Relaxed structures: I4/mmm TaNi2(112) on Pm-3m KZnF3(100)

4 cells of TaNi2(112) on 5 of KZnF3(100), with [11-1] along [012]; the film is strained by +1.7% and +0.5% in the plane and −0.5% along its normal. The learned potential PET-MAD placed the film on the substrate, for up to three pairs of terminations. DFT then relaxed up to 6 Å on each side of the interface, with the rest of the substrate held and the rest of the film rigid, and the same atoms of each slab alone.

The interface (75 F, 25 K, 48 Ni, 24 Ta and 25 Zn atoms), relaxed in r2SCAN+rVV10:
197
Lattice="4.0344 8.0688 0 -8.0688 4.0344 0 0 0 44.8" pbc="T T F"
F -2.022 2.016 6.927
F -6.057 6.05 6.927
F -2.022 6.05 6.927
F 2.012 6.05 6.927
F -2.022 10.085 6.927
K -4.037 4.032 7.096
K -0.003 4.032 7.096
K -4.037 8.067 7.096
K -0.003 8.067 7.096
K 4.032 8.067 7.096
Zn -2.021 2.017 8.92
Zn -6.055 6.051 8.92
Zn -2.021 6.051 8.92
Zn 2.014 6.051 8.92
Zn -2.021 10.086 8.92
F -0.003 2.015 8.963
F -6.055 4.034 8.963
F -2.021 4.034 8.963
F 2.014 4.034 8.963
F -4.037 6.049 8.963
F -0.003 6.049 8.963
F -2.021 8.069 8.963
F 2.014 8.069 8.963
F -4.037 10.083 8.963
F -0.003 10.083 8.963
F -2.018 2.016 10.95
F -6.053 6.05 10.95
F -2.018 6.05 10.95
F 2.016 6.05 10.95
F -2.018 10.085 10.95
K -4.036 4.03 10.986
K -0.002 4.031 10.986
K -4.036 8.065 10.986
K -0.002 8.065 10.986
K 4.033 8.065 10.986
F -4.034 2.017 12.965
Zn -2.017 2.017 12.965
F 0 2.017 12.965
F -6.052 4.034 12.965
F -2.017 4.034 12.965
F 2.017 4.034 12.965
Zn -6.052 6.052 12.965
F -4.034 6.052 12.965
Zn -2.017 6.052 12.965
F 0 6.052 12.965
Zn 2.017 6.052 12.965
F -2.017 8.069 12.965
F 2.017 8.069 12.965
F -4.034 10.086 12.965
Zn -2.017 10.086 12.965
K 0 0 14.982
F -2.017 2.017 14.982
K -4.034 4.034 14.982
K 0 4.034 14.982
F -6.052 6.052 14.982
F -2.017 6.052 14.982
F 2.017 6.052 14.982
K -4.034 8.069 14.982
K 0 8.069 14.982
F -2.017 10.086 14.982
F -4.034 2.017 17
Zn -2.017 2.017 17
F 0 2.017 17
F -6.052 4.034 17
F -2.017 4.034 17
F 2.017 4.034 17
Zn -6.052 6.052 17
F -4.034 6.052 17
Zn -2.017 6.052 17
F 0 6.052 17
Zn 2.017 6.052 17
F -2.017 8.069 17
F 2.017 8.069 17
F -4.034 10.086 17
Zn -2.017 10.086 17
K 0 0 19.017
F -2.017 2.017 19.017
K -4.034 4.034 19.017
K 0 4.034 19.017
F -6.052 6.052 19.017
F -2.017 6.052 19.017
F 2.017 6.052 19.017
K -4.034 8.069 19.017
K 0 8.069 19.017
F -2.017 10.086 19.017
F 0.032 1.973 20.914
F -0.036 6.054 20.945
F -6.016 8.034 20.913
F 2.011 8.043 20.87
Zn -2.011 1.995 21.006
F -2.031 4.038 21.025
Zn 2.023 6.026 21.014
F -3.972 10.067 21.048
Zn -2.038 10.052 20.978
F -6.017 3.953 21.119
Zn -6.016 6.013 21.054
F -3.96 6.039 21.083
Zn -1.984 6.048 21.112
F -0.085 10.054 21.099
F -2.024 8.087 21.279
K 0.079 3.833 22.844
F -2.011 1.881 22.904
F 1.973 6.001 22.914
K -0.108 0.098 23.028
K -3.983 4.01 23.022
F -6.028 6.04 22.995
K 0.241 8.025 22.966
K -4.261 8.084 23.11
F -1.711 5.973 23.265
F -2.985 10.172 24.087
F -2.015 3.771 24.69
Zn -1.306 5.572 25.176
F 0.372 6.702 25.177
F 0.565 4.192 25.343
F -4.074 6.5 25.318
F -2.107 7.864 25.328
F -0.302 9.908 25.302
F 0.499 1.492 25.405
F -5.158 4.109 25.357
F 2.542 8.19 25.382
F -5.277 9.343 25.567
Zn -3.41 10.065 25.901
Zn -5.812 5.77 26.305
Zn -0.24 8.121 26.343
Zn -1.941 3.241 26.5
Ta -0.662 0.816 26.979
Ta -4.804 2.973 26.99
Ta 1.342 5.029 26.96
Ta -3.032 7.057 26.994
Ni -1.41 5.304 27.715
Ni -3.105 11.192 27.89
Ni -5.363 7.28 28.006
Ni 0.991 9.202 27.964
Ni -1.738 9.025 28.216
Ni 0.168 3.08 28.253
Ni -3.894 5.027 28.253
Ni 2.324 7.037 28.35
Ta -0.179 7.073 28.938
Ta -2.275 3.132 29.03
Ta -6.326 5.136 29.034
Ta -4.197 9.151 28.99
Ni -4.89 3.032 29.547
Ni -2.691 6.995 29.529
Ni -0.841 1.066 29.573
Ni 1.353 4.995 29.558
Ni -1.155 5.038 30.253
Ni 0.702 9.144 30.346
Ni -3.346 11.201 30.328
Ni -5.144 7.069 30.372
Ta 0.297 3.03 30.897
Ta -3.749 5.036 30.906
Ta 2.244 7.078 30.915
Ta -1.778 9.081 30.892
Ni -2.201 3.029 31.542
Ni -6.23 5.036 31.546
Ni -0.291 7.08 31.498
Ni -4.303 9.126 31.524
Ni -0.704 1 32.188
Ni -4.746 3.005 32.179
Ni 1.242 5.06 32.187
Ni -2.791 7.073 32.179
Ta -1.256 5.029 32.793
Ta -5.291 7.046 32.793
Ta 0.761 9.063 32.793
Ta -3.274 11.081 32.793
Ni 0.264 3.031 33.535
Ni -3.771 5.048 33.535
Ni 2.281 7.066 33.535
Ni -1.754 9.083 33.535
Ni -2.295 2.96 34.062
Ni -6.329 4.977 34.062
Ni -0.277 6.995 34.062
Ni -4.312 9.012 34.062
Ta -0.754 0.991 34.779
Ta -4.789 3.008 34.779
Ta 1.263 5.026 34.779
Ta -2.772 7.043 34.779
Ni -1.296 4.947 35.229
Ni -5.33 6.964 35.229
Ni 0.722 8.981 35.229
Ni -3.313 10.999 35.229
Ni 0.268 3.033 36.19
Ni -3.766 5.05 36.19
Ni 2.286 7.067 36.19
Ni -1.749 9.085 36.19
Ta -2.283 2.975 36.564
Ta -6.317 4.992 36.564
Ta -0.266 7.009 36.564
Ta -4.3 9.026 36.564
Ni -0.772 0.954 37.202
Ni -4.806 2.971 37.202
Ni 1.245 4.989 37.202
Ni -2.789 7.006 37.202
Ni -1.287 4.979 37.61
Ni -5.321 6.996 37.61
Ni 0.73 9.013 37.61
Ni -3.304 11.03 37.61

The strained slab of I4/mmm TaNi2(112) alone (48 Ni and 24 Ta atoms), relaxed in r2SCAN+rVV10:
72
Lattice="4.0344 8.0688 0 -8.0688 4.0344 0 0 0 24" pbc="T T F"
Ta -0.796 0.99 6.831
Ta -4.829 3.008 6.83
Ta 1.197 5.036 6.83
Ta -2.836 7.054 6.83
Ni -1.292 5.137 7.294
Ni -5.326 7.154 7.293
Ni 0.778 9.145 7.294
Ni -3.255 11.162 7.294
Ni 0.175 3.041 7.897
Ni -3.86 5.059 7.897
Ni 2.256 7.043 7.897
Ni -1.778 9.061 7.897
Ta -2.338 3.028 8.499
Ta -6.373 5.045 8.499
Ta -0.28 7.042 8.499
Ta -4.315 9.059 8.499
Ni -0.86 1.019 9.216
Ni -4.895 3.036 9.216
Ni 1.26 5.002 9.216
Ni -2.775 7.019 9.216
Ni -1.269 4.98 9.798
Ni -5.303 6.997 9.798
Ni 0.64 9.069 9.798
Ni -3.394 11.086 9.798
Ta 0.218 2.99 10.502
Ta -3.817 5.007 10.502
Ta 2.191 7.046 10.502
Ta -1.843 9.063 10.502
Ni -2.308 2.958 11.029
Ni -6.342 4.975 11.029
Ni -0.352 7.023 11.029
Ni -4.387 9.04 11.029
Ni -0.789 0.973 11.769
Ni -4.823 2.99 11.77
Ni 1.183 5.03 11.769
Ni -2.851 7.047 11.769
Ta -1.331 4.99 12.341
Ta -5.365 7.007 12.341
Ta 0.687 9.025 12.341
Ta -3.348 11.042 12.341
Ni 0.189 2.992 13.082
Ni -3.845 5.01 13.082
Ni 2.207 7.027 13.082
Ni -1.828 9.044 13.082
Ni -2.369 2.921 13.61
Ni -6.403 4.938 13.61
Ni -0.351 6.956 13.61
Ni -4.386 8.973 13.61
Ta -0.828 0.952 14.327
Ta -4.863 2.969 14.327
Ta 1.189 4.987 14.327
Ta -2.846 7.004 14.327
Ni -1.37 4.908 14.776
Ni -5.404 6.925 14.776
Ni 0.647 8.942 14.776
Ni -3.387 10.96 14.776
Ni 0.194 2.994 15.737
Ni -3.84 5.011 15.737
Ni 2.211 7.028 15.737
Ni -1.823 9.046 15.737
Ta -2.357 2.936 16.112
Ta -6.391 4.953 16.112
Ta -0.34 6.97 16.112
Ta -4.374 8.987 16.112
Ni -0.846 0.915 16.75
Ni -4.88 2.933 16.75
Ni 1.171 4.95 16.75
Ni -2.863 6.967 16.75
Ni -1.361 4.94 17.157
Ni -5.396 6.957 17.157
Ni 0.656 8.974 17.157
Ni -3.378 10.992 17.157

The interface (75 F, 25 K, 48 Ni, 24 Ta and 25 Zn atoms), relaxed in r2SCAN+rVV10:
197
Lattice="4.0344 8.0688 0 -8.0688 4.0344 0 0 0 44.8" pbc="T T F"
F -2.022 2.016 7.051
F -6.057 6.05 7.051
F -2.022 6.05 7.051
F 2.012 6.05 7.051
F -2.022 10.085 7.051
K -4.037 4.032 7.22
K -0.003 4.032 7.22
K -4.037 8.067 7.22
K -0.003 8.067 7.22
K 4.032 8.067 7.22
Zn -2.021 2.017 9.044
Zn -6.055 6.051 9.044
Zn -2.021 6.051 9.044
Zn 2.014 6.051 9.044
Zn -2.021 10.086 9.044
F -0.003 2.015 9.088
F -6.055 4.034 9.088
F -2.021 4.034 9.088
F 2.014 4.034 9.088
F -4.037 6.049 9.088
F -0.003 6.049 9.088
F -2.021 8.069 9.088
F 2.014 8.069 9.088
F -4.037 10.083 9.088
F -0.003 10.083 9.088
F -2.018 2.016 11.074
K -4.036 4.03 11.11
K -0.002 4.031 11.11
F -6.053 6.05 11.074
F -2.018 6.05 11.074
F 2.016 6.05 11.074
K -4.036 8.065 11.11
K -0.002 8.065 11.11
K 4.033 8.065 11.11
F -2.018 10.085 11.074
F -4.034 2.017 13.09
Zn -2.017 2.017 13.09
F 0 2.017 13.09
F -6.052 4.034 13.09
F -2.017 4.034 13.09
F 2.017 4.034 13.09
Zn -6.052 6.052 13.09
F -4.034 6.052 13.09
Zn -2.017 6.052 13.09
F 0 6.052 13.09
Zn 2.017 6.052 13.09
F -2.017 8.069 13.09
F 2.017 8.069 13.09
F -4.034 10.086 13.09
Zn -2.017 10.086 13.09
K 0 0 15.107
F -2.017 2.017 15.107
K -4.034 4.034 15.107
K 0 4.034 15.107
F -6.052 6.052 15.107
F -2.017 6.052 15.107
F 2.017 6.052 15.107
K -4.034 8.069 15.107
K 0 8.069 15.107
F -2.017 10.086 15.107
F -4.034 2.017 17.124
Zn -2.017 2.017 17.124
F 0 2.017 17.124
F -6.052 4.034 17.124
F -2.017 4.034 17.124
F 2.017 4.034 17.124
Zn -6.052 6.052 17.124
F -4.034 6.052 17.124
Zn -2.017 6.052 17.124
F 0 6.052 17.124
Zn 2.017 6.052 17.124
F -2.017 8.069 17.124
F 2.017 8.069 17.124
F -4.034 10.086 17.124
Zn -2.017 10.086 17.124
K 0 0 19.141
F -2.017 2.017 19.141
K -4.034 4.034 19.141
K 0 4.034 19.141
F -6.052 6.052 19.141
F -2.017 6.052 19.141
F 2.017 6.052 19.141
K -4.034 8.069 19.141
K 0 8.069 19.141
F -2.017 10.086 19.141
F -4.045 6.053 21.044
F -0.009 2.045 21.114
F -6.087 3.987 21.081
F -2.042 4.009 21.13
Zn -2.019 6.05 21.133
F 0.048 6.052 21.148
F -2.02 8.088 21.073
F 2.017 8.07 21.141
Zn -2.048 10.074 21.15
Zn -2.012 2.001 21.154
Zn -6.067 6.054 21.171
Zn 2.033 6.081 21.195
F 0.004 10.069 21.204
F 2.01 4.09 21.275
F -4.074 10.077 21.257
K -4.135 4.07 22.97
K -0.079 8.03 23.047
K -0.108 4.08 23.065
F -5.987 5.86 23.095
F -1.99 6.113 23.061
F -1.856 1.97 23.199
K -3.997 7.822 23.156
F -2.076 10.035 23.184
K -7.921 4.127 23.332
F 1.961 6.51 23.468
F 1.945 4.077 24.581
F -0.002 10.078 24.809
F -2.458 4.266 24.898
Zn -2.111 2.351 25.113
Zn -1.897 9.67 25.131
F -3.863 9.762 25.174
Zn 2.179 5.958 25.297
F -0.107 2.262 25.381
F -1.52 7.787 25.367
F -0.105 5.3 25.778
F -6.017 3.508 25.867
F -4.051 6.8 25.861
F 1.968 8.533 25.913
Zn 1.601 3.24 26.247
Zn -2.234 5.621 26.213
Ni 0.515 1.455 27.493
Ni -3.243 3.384 27.457
Ni -1.344 7.568 27.48
Ni -5.172 9.523 27.5
Ta -2.008 1.14 27.82
Ta 0.226 5.394 27.792
Ta -3.908 7.313 27.819
Ta -5.976 3.372 27.854
Ni 1.7 3.41 28.599
Ni -2.285 5.413 28.59
Ni -0.434 9.545 28.626
Ni 3.685 7.469 28.684
Ni -0.891 3.271 28.956
Ni -4.881 5.301 29.027
Ni -2.975 9.369 28.955
Ni 1.077 7.343 29.076
Ta 0.654 1.35 29.828
Ta -3.351 3.344 29.796
Ta -1.393 7.403 29.824
Ta 2.655 5.385 29.868
Ni 0.065 5.302 30.303
Ni -1.862 1.258 30.356
Ni -5.881 3.289 30.381
Ni -3.948 7.353 30.35
Ni 1.642 3.368 31.133
Ni -2.402 5.385 31.125
Ni -0.331 9.388 31.137
Ni -4.358 11.415 31.162
Ta -0.896 3.319 31.656
Ta -4.921 5.338 31.671
Ta 1.131 7.345 31.688
Ta -2.886 9.367 31.669
Ni 0.635 1.343 32.41
Ni -3.405 3.353 32.389
Ni 2.675 5.357 32.41
Ni -1.369 7.376 32.41
Ni -1.901 1.286 32.953
Ni -5.936 3.304 32.953
Ni 0.116 5.321 32.953
Ni -3.919 7.338 32.953
Ta 1.634 3.319 33.622
Ta -2.4 5.336 33.622
Ta 3.651 7.354 33.622
Ta -0.383 9.371 33.622
Ni -0.905 3.289 34.202
Ni -4.94 5.306 34.202
Ni 1.112 7.324 34.202
Ni -2.922 9.341 34.202
Ni 0.629 1.317 34.961
Ni -3.406 3.334 34.961
Ni 2.646 5.351 34.961
Ni -1.388 7.369 34.961
Ta -1.925 1.251 35.502
Ta -5.959 3.268 35.502
Ta 0.092 5.285 35.502
Ta -3.942 7.302 35.502
Ni 1.638 3.333 36.299
Ni -2.397 5.35 36.299
Ni 3.655 7.368 36.299
Ni -0.379 9.385 36.299
Ni -0.938 3.225 36.741
Ni -4.973 5.242 36.741
Ni 1.079 7.259 36.741
Ni -2.956 9.277 36.741
Ta 0.614 1.285 37.381
Ta -3.421 3.303 37.381
Ta 2.631 5.32 37.381
Ta -1.403 7.337 37.381
Ni -1.976 1.157 37.839
Ni -6.01 3.175 37.839
Ni 0.042 5.192 37.839
Ni -3.993 7.209 37.839

The strained slab of I4/mmm TaNi2(112) alone (48 Ni and 24 Ta atoms), relaxed in r2SCAN+rVV10:
72
Lattice="4.0344 8.0688 0 -8.0688 4.0344 0 0 0 24" pbc="T T F"
Ni 0.593 1.389 6.829
Ni -3.441 3.406 6.829
Ni 2.61 5.423 6.829
Ni -1.424 7.44 6.829
Ta -1.996 1.25 7.252
Ta -6.031 3.267 7.252
Ta 0.021 5.285 7.252
Ta -4.013 7.302 7.252
Ni 1.587 3.374 7.926
Ni -2.447 5.391 7.926
Ni 3.605 7.409 7.926
Ni -0.43 9.426 7.926
Ni -0.997 3.248 8.351
Ni -5.032 5.266 8.351
Ni 1.02 7.283 8.351
Ni -3.014 9.3 8.351
Ta 0.546 1.292 9.155
Ta -3.488 3.309 9.155
Ta 2.563 5.326 9.155
Ta -1.471 7.343 9.155
Ni -2.012 1.219 9.664
Ni -6.046 3.236 9.664
Ni 0.005 5.254 9.664
Ni -4.029 7.271 9.664
Ni 1.552 3.302 10.467
Ni -2.483 5.32 10.467
Ni 3.569 7.337 10.467
Ni -0.465 9.354 10.467
Ta -0.988 3.265 11.021
Ta -5.022 5.282 11.021
Ta 1.03 7.299 11.021
Ta -3.005 9.316 11.021
Ni 0.542 1.278 11.732
Ni -3.493 3.295 11.732
Ni 2.559 5.312 11.732
Ni -1.475 7.329 11.732
Ni -2.002 1.232 12.289
Ni -6.036 3.25 12.289
Ni 0.016 5.267 12.289
Ni -4.019 7.284 12.289
Ta 1.534 3.265 12.957
Ta -2.5 5.282 12.957
Ta 3.551 7.3 12.957
Ta -0.483 9.317 12.957
Ni -1.005 3.235 13.537
Ni -5.04 5.252 13.537
Ni 1.012 7.27 13.537
Ni -3.022 9.287 13.537
Ni 0.529 1.263 14.296
Ni -3.506 3.28 14.296
Ni 2.546 5.297 14.296
Ni -1.489 7.315 14.296
Ta -2.025 1.197 14.837
Ta -6.059 3.214 14.837
Ta -0.008 5.231 14.837
Ta -4.042 7.248 14.837
Ni 1.538 3.279 15.634
Ni -2.497 5.296 15.634
Ni 3.555 7.314 15.634
Ni -0.48 9.331 15.634
Ni -1.038 3.171 16.076
Ni -5.073 5.188 16.076
Ni 0.979 7.205 16.076
Ni -3.056 9.223 16.076
Ta 0.514 1.231 16.716
Ta -3.521 3.249 16.716
Ta 2.531 5.266 16.716
Ta -1.503 7.283 16.716
Ni -2.076 1.103 17.174
Ni -6.11 3.12 17.174
Ni -0.059 5.138 17.174
Ni -4.093 7.155 17.174

The interface (75 F, 25 K, 48 Ni, 24 Ta and 25 Zn atoms), relaxed in r2SCAN+rVV10:
197
Lattice="4.0344 8.0688 0 -8.0688 4.0344 0 0 0 44.8" pbc="T T F"
F -2.022 2.016 7.227
F -6.057 6.05 7.227
F -2.022 6.05 7.227
F 2.012 6.05 7.227
F -2.022 10.085 7.227
K -4.037 4.032 7.396
K -0.003 4.032 7.396
K -4.037 8.067 7.396
K -0.003 8.067 7.396
K 4.032 8.067 7.396
Zn -2.021 2.017 9.22
Zn -6.055 6.051 9.22
Zn -2.021 6.051 9.22
Zn 2.014 6.051 9.22
Zn -2.021 10.086 9.22
F -0.003 2.015 9.264
F -6.055 4.034 9.264
F -2.021 4.034 9.264
F 2.014 4.034 9.264
F -4.037 6.049 9.264
F -0.003 6.049 9.264
F -2.021 8.069 9.264
F 2.014 8.069 9.264
F -4.037 10.083 9.264
F -0.003 10.083 9.264
F -2.018 2.016 11.25
F -6.053 6.05 11.25
F -2.018 6.05 11.25
F 2.016 6.05 11.25
F -2.018 10.085 11.25
K -4.036 4.03 11.286
K -0.002 4.031 11.286
K -4.036 8.065 11.286
K -0.002 8.065 11.286
K 4.033 8.065 11.286
F -4.034 2.017 13.266
Zn -2.017 2.017 13.266
F 0 2.017 13.266
F -6.052 4.034 13.266
F -2.017 4.034 13.266
F 2.017 4.034 13.266
Zn -6.052 6.052 13.266
F -4.034 6.052 13.266
Zn -2.017 6.052 13.266
F 0 6.052 13.266
Zn 2.017 6.052 13.266
F -2.017 8.069 13.266
F 2.017 8.069 13.266
F -4.034 10.086 13.266
Zn -2.017 10.086 13.266
K 0 0 15.283
F -2.017 2.017 15.283
K -4.034 4.034 15.283
K 0 4.034 15.283
F -6.052 6.052 15.283
F -2.017 6.052 15.283
F 2.017 6.052 15.283
K -4.034 8.069 15.283
K 0 8.069 15.283
F -2.017 10.086 15.283
F -4.034 2.017 17.3
Zn -2.017 2.017 17.3
F 0 2.017 17.3
F -6.052 4.034 17.3
F -2.017 4.034 17.3
F 2.017 4.034 17.3
Zn -6.052 6.052 17.3
F -4.034 6.052 17.3
Zn -2.017 6.052 17.3
F 0 6.052 17.3
Zn 2.017 6.052 17.3
F -2.017 8.069 17.3
F 2.017 8.069 17.3
F -4.034 10.086 17.3
Zn -2.017 10.086 17.3
K 0 0 19.317
F -2.017 2.017 19.317
K -4.034 4.034 19.317
K 0 4.034 19.317
F -6.052 6.052 19.317
F -2.017 6.052 19.317
F 2.017 6.052 19.317
K -4.034 8.069 19.317
K 0 8.069 19.317
F -2.017 10.086 19.317
F 0.031 2.021 21.246
F 2.011 8.048 21.236
Zn -2.017 2.016 21.305
F -2.026 4.06 21.296
Zn -6.047 6.049 21.349
F -0.005 6.048 21.335
Zn 2.017 6.051 21.322
F -6.026 8.074 21.309
F -2.029 8.062 21.326
F -4.019 10.093 21.339
F -0.031 10.097 21.302
F -6.049 4.03 21.424
F -4.042 6.035 21.372
Zn -2.013 6.06 21.357
Zn -2.023 10.08 21.362
K -0.094 0.07 23.222
F -1.96 1.946 23.221
K -0.03 4.007 23.186
K -3.947 3.954 23.299
F 2.036 6.097 23.33
K -4.036 8.031 23.253
K 0.082 8.164 23.289
F -2.022 6.084 23.418
F -6.162 6.201 23.401
F -2.003 9.92 23.437
F -1.865 3.824 25.049
F -6.142 4.126 24.96
F 0.068 6.201 25.015
F -4.126 9.884 25.067
F -3.99 6.144 25.178
F 0.022 10.071 25.206
F 1.612 3.976 25.354
Zn -1.768 5.773 25.435
Zn -5.995 6.006 25.423
Zn 2.005 6.141 25.36
F 2.244 8.219 25.353
Zn -2.247 10.291 25.405
F -1.897 7.922 25.928
F -0.024 1.903 26.011
Zn -2.237 2.239 26.181
Ni 3.31 7.865 27.045
Ni 0.776 4.549 27.064
Ni -3.501 6.162 27.083
Ni -0.551 10.058 27.078
Ni -1.654 4.359 27.69
Ni 0.894 8.045 27.699
Ni -5.702 6.684 27.817
Ni -3.123 10.205 27.783
Ta -1.808 7.994 27.992
Ta -0.004 2.138 28.103
Ta -4.122 4.128 28.213
Ta 2.303 5.986 28.304
Ni -2.494 2.151 28.678
Ni -6.599 4.285 28.807
Ni -0.269 6.059 28.78
Ni -4.132 8.115 28.913
Ni -2.834 6.036 29.41
Ni -0.972 10.098 29.425
Ni 1.115 4.058 29.493
Ni 3.068 8.182 29.47
Ta 0.563 8.097 30.045
Ta -1.405 4.051 30.065
Ta -5.434 6.107 30.106
Ta -3.393 10.16 30.128
Ni 0.135 2.032 30.72
Ni -3.909 4.025 30.696
Ni -1.97 8.082 30.67
Ni 2.071 6.127 30.769
Ni -2.408 2.001 31.303
Ni -0.45 6.072 31.34
Ni -6.428 4.064 31.377
Ni -4.478 8.125 31.398
Ta 1.09 4.052 32.012
Ta -2.934 6.069 31.992
Ta 3.122 8.099 32.007
Ta -0.903 10.08 31.999
Ni -1.416 4.042 32.627
Ni -5.45 6.059 32.627
Ni 0.601 8.076 32.627
Ni -3.433 10.093 32.627
Ni 0.092 2.018 33.311
Ni -3.942 4.035 33.311
Ni 2.11 6.052 33.311
Ni -1.925 8.069 33.311
Ta -2.439 2.011 33.898
Ta -6.473 4.028 33.898
Ta -0.422 6.045 33.898
Ta -4.456 8.062 33.898
Ni 1.084 4.031 34.545
Ni -2.95 6.048 34.545
Ni 3.101 8.065 34.545
Ni -0.933 10.082 34.545
Ni -1.446 4.017 35.181
Ni -5.481 6.034 35.181
Ni 0.571 8.051 35.181
Ni -3.463 10.068 35.181
Ta 0.067 1.98 35.868
Ta -3.967 3.998 35.868
Ta 2.084 6.015 35.868
Ta -1.95 8.032 35.868
Ni -2.448 1.987 36.516
Ni -6.482 4.004 36.516
Ni -0.431 6.021 36.516
Ni -4.465 8.038 36.516
Ni 1.04 3.915 37.07
Ni -2.994 5.932 37.07
Ni 3.057 7.949 37.07
Ni -0.977 9.967 37.07
Ta -1.433 4.011 37.571
Ta -5.468 6.028 37.571
Ta 0.584 8.045 37.571
Ta -3.45 10.062 37.571

The strained slab of I4/mmm TaNi2(112) alone (48 Ni and 24 Ta atoms), relaxed in r2SCAN+rVV10:
72
Lattice="4.0344 8.0688 0 -8.0688 4.0344 0 0 0 24" pbc="T T F"
Ni 1.602 3.861 6.827
Ni -2.432 5.878 6.827
Ni 2.649 8.382 6.828
Ni -1.386 10.4 6.828
Ni -0.952 4.058 7.304
Ni -4.987 6.074 7.304
Ni 0.306 8.475 7.305
Ni -3.729 10.491 7.305
Ta 0.285 1.962 7.804
Ta -3.749 3.979 7.804
Ta 1.923 6.186 7.804
Ta -2.111 8.204 7.804
Ni -2.221 2.037 8.396
Ni -6.255 4.054 8.395
Ni -0.548 6.243 8.393
Ni -4.582 8.26 8.392
Ni 0.999 4.14 9.103
Ni -3.036 6.157 9.103
Ni 3.237 8.063 9.103
Ni -0.797 10.08 9.103
Ta -1.44 4.088 9.675
Ta -5.474 6.106 9.675
Ta 0.625 8.099 9.675
Ta -3.409 10.116 9.675
Ni 0.021 2.077 10.317
Ni -4.014 4.095 10.317
Ni 2.174 6.043 10.317
Ni -1.86 8.061 10.317
Ni -2.486 2.058 10.947
Ni -6.521 4.075 10.947
Ni -0.37 6.042 10.947
Ni -4.404 8.059 10.946
Ta 1.101 4.041 11.616
Ta -2.933 6.058 11.616
Ta 3.1 8.085 11.616
Ta -0.935 10.102 11.616
Ni -1.43 4.038 12.226
Ni -5.464 6.056 12.226
Ni 0.588 8.073 12.226
Ni -3.447 10.09 12.226
Ni 0.079 2.014 12.91
Ni -3.956 4.031 12.91
Ni 2.096 6.049 12.91
Ni -1.939 8.066 12.91
Ta -2.453 2.007 13.497
Ta -6.487 4.024 13.497
Ta -0.436 6.042 13.497
Ta -4.47 8.059 13.497
Ni 1.07 4.027 14.144
Ni -2.964 6.045 14.144
Ni 3.087 8.062 14.144
Ni -0.947 10.079 14.144
Ni -1.46 4.014 14.78
Ni -5.494 6.031 14.78
Ni 0.557 8.048 14.78
Ni -3.477 10.065 14.78
Ta 0.053 1.977 15.467
Ta -3.981 3.994 15.467
Ta 2.07 6.011 15.467
Ta -1.964 8.029 15.467
Ni -2.462 1.983 16.115
Ni -6.496 4 16.115
Ni -0.445 6.018 16.115
Ni -4.479 8.035 16.115
Ni 1.026 3.912 16.669
Ni -3.008 5.929 16.669
Ni 3.043 7.946 16.669
Ni -0.991 9.963 16.669
Ta -1.447 4.008 17.17
Ta -5.481 6.025 17.17
Ta 0.57 8.042 17.17
Ta -3.464 10.059 17.17
